Relaxed structures: Fm-3m CaTe(100) on P3121 Te(10-10)

4 cells of CaTe(100) on 3 of Te(10-10), with [011] along [1-210]; the film is strained by −0.7% and −0.8% in the plane and +0.5% along its normal. The learned potential PET-MAD placed the film on the substrate, for up to three pairs of terminations. DFT then relaxed up to 6 Å on each side of the interface, with the rest of the substrate held and the rest of the film rigid, and the same atoms of each slab alone.

The interface (24 Ca and 78 Te atoms), relaxed in r2SCAN+rVV10:
102
Lattice="4.4666 0 0 0 17.851 0 0 0 53.76" pbc="T T F"
Te 2.749 5.838 6.639
Te 2.749 11.788 6.639
Te 2.749 17.738 6.639
Te 1.069 1.902 7.551
Te 1.069 7.852 7.551
Te 1.069 13.802 7.551
Te 2.817 3.876 8.663
Te 2.817 9.826 8.663
Te 2.817 15.777 8.663
Te 0.573 5.936 10.559
Te 0.573 11.886 10.559
Te 0.573 17.837 10.559
Te 3.282 1.983 11.573
Te 3.282 7.934 11.573
Te 3.282 13.884 11.573
Te 0.592 3.967 12.599
Te 0.592 9.917 12.599
Te 0.592 15.868 12.599
Te 2.826 0 14.415
Te 2.826 5.95 14.415
Te 2.826 11.901 14.415
Te 1.048 1.983 15.441
Te 1.048 7.934 15.441
Te 1.048 13.884 15.441
Te 2.826 3.967 16.467
Te 2.826 9.917 16.467
Te 2.826 15.868 16.467
Te 0.592 0 18.283
Te 0.592 5.95 18.283
Te 0.592 11.901 18.283
Te 3.282 1.983 19.309
Te 3.282 7.934 19.309
Te 3.282 13.884 19.309
Te 0.592 3.967 20.335
Te 0.592 9.917 20.335
Te 0.592 15.868 20.335
Te 2.826 0 22.151
Te 2.826 5.95 22.151
Te 2.826 11.901 22.151
Te 1.048 1.983 23.177
Te 1.048 7.934 23.177
Te 1.048 13.884 23.177
Te 2.792 3.986 24.215
Te 2.808 9.915 24.189
Te 2.844 15.851 24.2
Te 0.609 11.98 25.937
Te 0.559 17.831 25.961
Te 0.603 6.029 26.357
Te 3.247 1.898 26.981
Te 3.33 13.874 27.073
Te 3.417 8.028 27.513
Te 0.615 15.881 28.039
Te 0.557 3.805 28.088
Te 0.668 10.194 28.151
Te 1.768 0.841 30.997
Te 1.837 5.314 31.123
Ca 4.055 11.941 31.14
Te 1.787 14.164 31.052
Ca 4 16.459 31.143
Ca 4.019 3.071 31.189
Ca 4.061 7.481 31.154
Te 1.855 9.694 31.244
Ca 1.792 0.81 34.246
Te 4.032 3.039 34.318
Ca 1.804 5.279 34.302
Te 4.038 7.501 34.325
Te 4.029 11.969 34.305
Ca 1.791 14.195 34.27
Te 4.023 16.43 34.294
Ca 1.799 9.73 34.362
Te 1.798 0.809 37.486
Ca 4.032 3.041 37.486
Te 1.798 5.272 37.486
Ca 4.032 7.503 37.486
Te 1.798 9.735 37.486
Ca 4.032 11.966 37.486
Te 1.798 14.198 37.486
Ca 4.032 16.429 37.486
Ca 1.798 0.809 40.681
Te 4.032 3.041 40.681
Ca 1.798 5.272 40.681
Te 4.032 7.503 40.681
Ca 1.798 9.735 40.681
Te 4.032 11.966 40.681
Ca 1.798 14.198 40.681
Te 4.032 16.429 40.681
Te 1.801 0.811 43.84
Te 1.801 5.274 43.84
Te 1.801 9.736 43.84
Te 1.801 14.199 43.84
Ca 4.037 3.043 43.894
Ca 4.037 7.506 43.894
Ca 4.037 11.969 43.894
Ca 4.037 16.431 43.894
Ca 1.803 0.809 46.938
Ca 1.803 5.272 46.938
Ca 1.803 9.735 46.938
Ca 1.803 14.197 46.938
Te 4.035 3.04 47.107
Te 4.035 7.503 47.107
Te 4.035 11.966 47.107
Te 4.035 16.429 47.107

The strained slab of Fm-3m CaTe(100) alone (24 Ca and 24 Te atoms), relaxed in r2SCAN+rVV10:
48
Lattice="4.4666 0 0 0 17.851 0 0 0 30.24" pbc="T T F"
Te 1.831 0.799 7.098
Te 1.831 5.262 7.097
Te 1.83 9.725 7.097
Te 1.831 14.188 7.097
Ca 4.065 3.03 7.268
Ca 4.065 7.493 7.268
Ca 4.064 11.957 7.267
Ca 4.066 16.419 7.267
Ca 1.831 0.801 10.305
Ca 1.831 5.263 10.305
Ca 1.831 9.726 10.305
Ca 1.831 14.189 10.305
Te 4.063 3.032 10.363
Te 4.063 7.495 10.362
Te 4.063 11.958 10.362
Te 4.063 16.42 10.362
Te 1.83 0.801 13.522
Ca 4.063 3.033 13.522
Te 1.83 5.264 13.522
Ca 4.063 7.495 13.522
Te 1.83 9.727 13.522
Ca 4.063 11.958 13.522
Te 1.83 14.189 13.522
Ca 4.063 16.421 13.522
Ca 1.83 0.801 16.717
Te 4.063 3.033 16.717
Ca 1.83 5.264 16.717
Te 4.063 7.495 16.717
Ca 1.83 9.727 16.717
Te 4.063 11.958 16.717
Ca 1.83 14.189 16.717
Te 4.063 16.421 16.717
Te 1.833 0.803 19.876
Ca 4.069 3.035 19.93
Te 1.833 5.265 19.876
Ca 4.069 7.498 19.93
Te 1.833 9.728 19.876
Ca 4.069 11.961 19.93
Te 1.833 14.191 19.876
Ca 4.069 16.423 19.93
Ca 1.834 0.801 22.974
Ca 1.834 5.264 22.974
Ca 1.834 9.726 22.974
Ca 1.834 14.189 22.974
Te 4.066 3.032 23.143
Te 4.066 7.495 23.143
Te 4.066 11.958 23.143
Te 4.066 16.421 23.143
